Relaxed structures: Pmc21 AlGaN2(100) [wurtzite (11-20)] on Pmc21 AlInN2(010) [wurtzite (10-10)]

2 cells of AlGaN2(100) on 3 of AlInN2(010), with [010] along [001]; the film is strained by −1.2% and −3.1% in the plane and +1.5% along its normal. The learned potential PET-MAD placed the film on the substrate, for up to three pairs of terminations. DFT then relaxed up to 6 Å on each side of the interface, with the rest of the substrate held and the rest of the film rigid, and the same atoms of each slab alone.

The strained slab of Pmc21 AlGaN2(100) [wurtzite (11-20)] alone (24 Al, 24 Ga and 48 N atoms), relaxed in r2SCAN+rVV10:
96
Lattice="0 5.3682 0 -9.8641 0 0 0 0 30.72" pbc="T T F"
N -5.142 0.072 6.576
N -0.21 0.072 6.576
N -7.608 3.635 6.576
N -2.676 3.635 6.576
Al -9.366 3.806 6.796
Al -4.434 3.806 6.795
Al -6.9 5.27 6.795
Al -1.968 5.27 6.795
N -7.538 0.906 8.212
N -2.606 0.906 8.212
Ga -9.469 0.959 8.157
Ga -4.537 0.959 8.157
Ga -7.003 2.748 8.157
Ga -2.071 2.748 8.157
N -5.072 2.802 8.212
N -0.14 2.802 8.212
N -5.127 0.049 9.791
N -0.195 0.049 9.791
Al -6.993 0.059 9.814
Al -2.061 0.059 9.814
Al -9.459 3.648 9.814
Al -4.527 3.648 9.814
N -7.593 3.658 9.791
N -2.661 3.658 9.791
Ga -9.458 0.945 11.387
N -7.528 0.911 11.395
Ga -4.526 0.945 11.387
N -2.596 0.911 11.395
Ga -6.993 2.763 11.387
N -5.062 2.796 11.395
Ga -2.061 2.763 11.387
N -0.13 2.796 11.395
N -5.126 0.037 12.983
N -0.194 0.037 12.983
Al -6.993 0.066 12.983
Al -2.061 0.066 12.983
Al -9.46 3.641 12.983
Al -4.528 3.641 12.983
N -7.593 3.67 12.982
N -2.66 3.67 12.982
Ga -9.467 0.947 14.577
N -7.535 0.906 14.577
Ga -4.535 0.947 14.577
N -2.603 0.906 14.577
Ga -7.001 2.76 14.577
N -5.069 2.802 14.578
Ga -2.069 2.76 14.577
N -0.137 2.802 14.578
N -5.126 0.037 16.172
N -0.194 0.037 16.172
Al -6.993 0.066 16.172
Al -2.061 0.066 16.172
Al -9.46 3.641 16.172
Al -4.528 3.641 16.172
N -7.593 3.67 16.171
N -2.66 3.67 16.171
Ga -9.467 0.947 17.766
N -7.535 0.906 17.766
Ga -4.535 0.947 17.766
N -2.603 0.906 17.766
Ga -7.001 2.76 17.766
N -5.069 2.802 17.767
Ga -2.069 2.76 17.766
N -0.137 2.802 17.767
N -5.133 0.04 19.355
N -0.201 0.04 19.355
Al -6.997 0.064 19.356
Al -2.065 0.064 19.356
Al -9.463 3.643 19.356
Al -4.531 3.643 19.356
N -7.599 3.667 19.355
N -2.667 3.667 19.355
Ga -9.464 0.954 20.929
Ga -4.532 0.954 20.929
Ga -6.998 2.755 20.93
Ga -2.066 2.755 20.93
N -7.531 0.899 20.954
N -2.599 0.899 20.954
N -5.065 2.809 20.955
N -0.133 2.809 20.955
N -5.138 0.045 22.543
N -0.206 0.045 22.543
N -7.605 3.663 22.543
N -2.673 3.663 22.543
Al -6.996 0.047 22.571
Al -2.064 0.047 22.571
Al -9.464 3.66 22.572
Al -4.532 3.66 22.572
Ga -9.349 1.109 23.944
Ga -4.417 1.109 23.944
Ga -6.883 2.601 23.947
Ga -1.95 2.601 23.947
N -7.546 0.885 24.13
N -2.614 0.885 24.13
N -5.081 2.824 24.133
N -0.149 2.824 24.133

The interface (48 Al, 24 Ga, 24 In and 96 N atoms), relaxed in r2SCAN+rVV10:
192
Lattice="0 5.3682 0 -9.8641 0 0 0 0 53.76" pbc="T T F"
N -6.577 3.134 6.642
N -3.288 3.134 6.642
N 0 3.134 6.642
In -6.578 5.17 6.801
In -3.29 5.17 6.801
In -0.002 5.17 6.801
Al -8.22 2.661 7.425
Al -4.932 2.661 7.425
Al -1.644 2.661 7.425
N -8.222 0.783 7.664
N -4.934 0.783 7.664
N -1.646 0.783 7.664
N -8.221 3.475 9.19
N -4.933 3.475 9.19
N -1.645 3.475 9.19
Al -8.22 5.346 9.405
Al -4.932 5.346 9.405
Al -1.644 5.346 9.405
N -6.577 0.509 10.221
N -3.289 0.509 10.221
N -0.001 0.509 10.221
In -6.577 2.694 10.285
In -3.289 2.694 10.285
In -0.001 2.694 10.285
In -6.576 5.364 12.315
In -3.288 5.364 12.315
In 0 5.364 12.315
N -6.576 3.183 12.395
N -3.288 3.183 12.395
N 0 3.183 12.395
Al -8.22 2.673 13.258
Al -4.932 2.673 13.258
Al -1.644 2.673 13.258
N -8.22 0.796 13.411
N -4.932 0.796 13.411
N -1.644 0.796 13.411
N -8.22 3.481 14.955
N -4.932 3.481 14.955
N -1.644 3.481 14.955
Al -8.22 5.357 15.107
Al -4.932 5.357 15.107
Al -1.644 5.357 15.107
N -6.576 0.499 15.971
N -3.288 0.499 15.971
N 0 0.499 15.971
In -6.576 2.68 16.05
In -3.288 2.68 16.05
In 0 2.68 16.05
In -6.576 5.364 18.078
In -3.288 5.364 18.078
In 0 5.364 18.078
N -6.576 3.183 18.157
N -3.288 3.183 18.157
N 0 3.183 18.157
Al -8.22 2.673 19.021
Al -4.932 2.673 19.021
Al -1.644 2.673 19.021
N -8.22 0.796 19.173
N -4.932 0.796 19.173
N -1.644 0.796 19.173
N -8.22 3.481 20.717
N -4.932 3.481 20.717
N -1.644 3.481 20.717
Al -8.22 5.357 20.869
Al -4.932 5.357 20.869
Al -1.644 5.357 20.869
N -6.576 0.499 21.733
N -3.288 0.499 21.733
N 0 0.499 21.733
In -6.576 2.68 21.812
In -3.288 2.68 21.812
In 0 2.68 21.812
In -9.862 0.017 23.827
In -6.489 0.007 23.858
In -3.366 0.004 23.854
N -6.513 3.196 23.921
N -3.355 3.192 23.93
N -0.004 3.2 23.895
Al -8.183 2.692 24.689
Al -1.683 2.684 24.692
N -8.164 0.824 24.814
N -1.697 0.816 24.826
Al -4.942 2.67 24.904
N -4.92 0.786 25.151
N -8.178 3.549 26.354
N -1.695 3.529 26.369
Al -1.634 0.032 26.537
Al -8.22 0.05 26.531
N -4.952 3.462 26.691
Al -4.916 5.362 26.94
N -9.856 0.631 27.121
In -0.001 2.646 27.211
N -6.731 0.543 27.597
In -3.178 2.618 27.587
In -6.727 2.692 27.645
N -3.106 0.475 27.66
Ga -2.34 5.267 29.445
Ga -6.999 5.308 29.463
N -2.806 3.347 29.598
N -7.607 3.417 29.566
N -0.467 5.191 29.745
Ga -9.503 3.586 29.808
N -5.158 5.246 29.76
Ga -4.604 3.563 30.017
N -7.754 0.758 31.095
Al -9.623 0.725 31.161
N -2.803 0.783 31.168
Al -7.163 2.522 31.186
Al -2.172 2.522 31.161
N -0.313 2.495 31.205
Al -4.646 0.746 31.265
N -5.319 2.465 31.316
Ga -7.14 5.239 32.74
Ga -9.604 3.43 32.819
N -7.679 3.38 32.781
N -2.725 3.378 32.77
Ga -2.18 5.241 32.754
N -5.208 5.262 32.843
N -0.254 5.28 32.808
Ga -4.656 3.428 32.873
Al -9.592 0.748 34.389
Al -4.66 0.747 34.405
N -7.729 0.767 34.364
N -2.796 0.767 34.372
Al -7.14 2.537 34.381
N -5.275 2.505 34.415
Al -2.197 2.536 34.38
N -0.336 2.513 34.393
Ga -9.596 3.422 35.98
N -7.663 3.381 35.98
Ga -4.664 3.422 35.98
N -2.731 3.381 35.98
Ga -7.129 5.236 35.98
Ga -2.197 5.236 35.98
N -5.198 5.277 35.981
N -0.266 5.277 35.981
Al -9.588 0.748 37.575
Al -4.657 0.748 37.575
N -7.721 0.777 37.574
N -2.789 0.777 37.574
Al -7.122 2.541 37.575
N -5.254 2.512 37.575
Al -2.189 2.541 37.575
N -0.322 2.512 37.575
Ga -9.596 3.422 39.169
N -7.663 3.381 39.169
Ga -4.664 3.422 39.169
N -2.731 3.381 39.169
Ga -7.129 5.236 39.169
Ga -2.197 5.236 39.169
N -5.198 5.277 39.169
N -0.266 5.277 39.169
Al -9.588 0.748 40.764
Al -4.657 0.748 40.764
N -7.721 0.777 40.763
N -2.789 0.777 40.763
Al -7.122 2.541 40.764
N -5.254 2.512 40.763
Al -2.189 2.541 40.764
N -0.322 2.512 40.763
Ga -9.591 3.422 42.355
N -7.659 3.386 42.35
Ga -4.659 3.422 42.355
N -2.727 3.386 42.35
Ga -7.125 5.236 42.355
Ga -2.193 5.236 42.355
N -5.194 5.272 42.351
N -0.262 5.272 42.351
Al -9.586 0.754 43.927
Al -4.654 0.754 43.927
Al -7.119 2.536 43.927
Al -2.187 2.536 43.927
N -7.719 0.766 43.952
N -2.787 0.766 43.952
N -5.253 2.523 43.952
N -0.321 2.523 43.952
N -7.668 3.386 45.529
N -2.736 3.386 45.529
N -5.202 5.272 45.529
N -0.27 5.272 45.529
Ga -9.598 3.432 45.584
Ga -4.666 3.432 45.584
Ga -7.131 5.227 45.585
Ga -2.199 5.227 45.585
Al -9.497 0.913 46.934
Al -4.564 0.913 46.934
Al -7.03 2.378 46.934
Al -2.098 2.378 46.934
N -7.741 0.747 47.159
N -2.809 0.747 47.159
N -5.275 2.544 47.16
N -0.343 2.544 47.16

The strained slab of Pmc21 AlGaN2(100) [wurtzite (11-20)] alone (24 Al, 24 Ga and 48 N atoms), relaxed in r2SCAN+rVV10:
96
Lattice="0 5.3682 0 -9.8641 0 0 0 0 30.72" pbc="T T F"
N -7.686 3.392 6.588
N -2.755 3.392 6.588
N -5.221 5.31 6.587
N -0.289 5.31 6.587
Ga -9.496 3.59 6.754
Ga -4.564 3.59 6.754
Ga -7.03 5.112 6.754
Ga -2.098 5.112 6.754
Al -9.605 0.784 8.143
Al -4.673 0.784 8.143
Al -7.139 2.549 8.143
Al -2.207 2.549 8.143
N -7.747 0.796 8.175
N -2.815 0.796 8.175
N -5.281 2.537 8.175
N -0.349 2.537 8.175
Ga -9.598 3.449 9.781
N -7.667 3.397 9.768
Ga -4.666 3.449 9.781
N -2.735 3.397 9.768
Ga -7.132 5.252 9.781
N -5.201 5.304 9.768
Ga -2.2 5.252 9.781
N -0.269 5.304 9.768
Al -9.602 0.773 11.36
N -7.739 0.794 11.364
Al -4.67 0.773 11.36
N -2.807 0.794 11.364
N -5.273 2.538 11.363
N -0.341 2.538 11.363
Al -7.136 2.56 11.36
Al -2.204 2.56 11.36
Ga -9.603 3.444 12.954
N -7.67 3.402 12.954
Ga -4.671 3.444 12.954
N -2.738 3.402 12.954
Ga -7.136 5.257 12.954
N -5.205 5.298 12.954
Ga -2.204 5.257 12.954
N -0.273 5.298 12.954
Al -9.595 0.77 14.548
N -7.728 0.798 14.548
Al -4.663 0.77 14.548
N -2.796 0.798 14.548
N -5.261 2.534 14.548
N -0.329 2.534 14.548
Al -7.128 2.563 14.548
Al -2.196 2.563 14.548
Ga -9.603 3.444 16.143
N -7.67 3.402 16.143
Ga -4.671 3.444 16.143
N -2.738 3.402 16.143
Ga -7.136 5.257 16.143
N -5.205 5.298 16.143
Ga -2.204 5.257 16.143
N -0.273 5.298 16.143
Al -9.595 0.77 17.737
N -7.728 0.798 17.737
Al -4.663 0.77 17.737
N -2.796 0.798 17.737
N -5.261 2.534 17.737
N -0.329 2.534 17.737
Al -7.128 2.563 17.737
Al -2.196 2.563 17.737
Ga -9.598 3.444 19.328
N -7.666 3.407 19.324
Ga -4.666 3.444 19.328
N -2.734 3.407 19.324
Ga -7.132 5.257 19.328
N -5.201 5.293 19.324
Ga -2.2 5.257 19.328
N -0.269 5.293 19.324
Al -9.593 0.776 20.9
N -7.726 0.788 20.925
Al -4.661 0.776 20.9
N -2.794 0.788 20.925
N -5.26 2.545 20.926
N -0.328 2.545 20.926
Al -7.126 2.557 20.9
Al -2.194 2.557 20.9
N -7.675 3.408 22.502
N -2.743 3.408 22.502
N -5.21 5.294 22.503
N -0.277 5.294 22.503
Ga -9.605 3.454 22.557
Ga -4.673 3.454 22.557
Ga -7.138 5.248 22.558
Ga -2.206 5.248 22.558
Al -9.504 0.935 23.908
Al -4.572 0.935 23.908
Al -7.037 2.4 23.908
Al -2.105 2.4 23.908
N -7.748 0.769 24.132
N -2.816 0.769 24.132
N -5.282 2.565 24.133
N -0.35 2.565 24.133
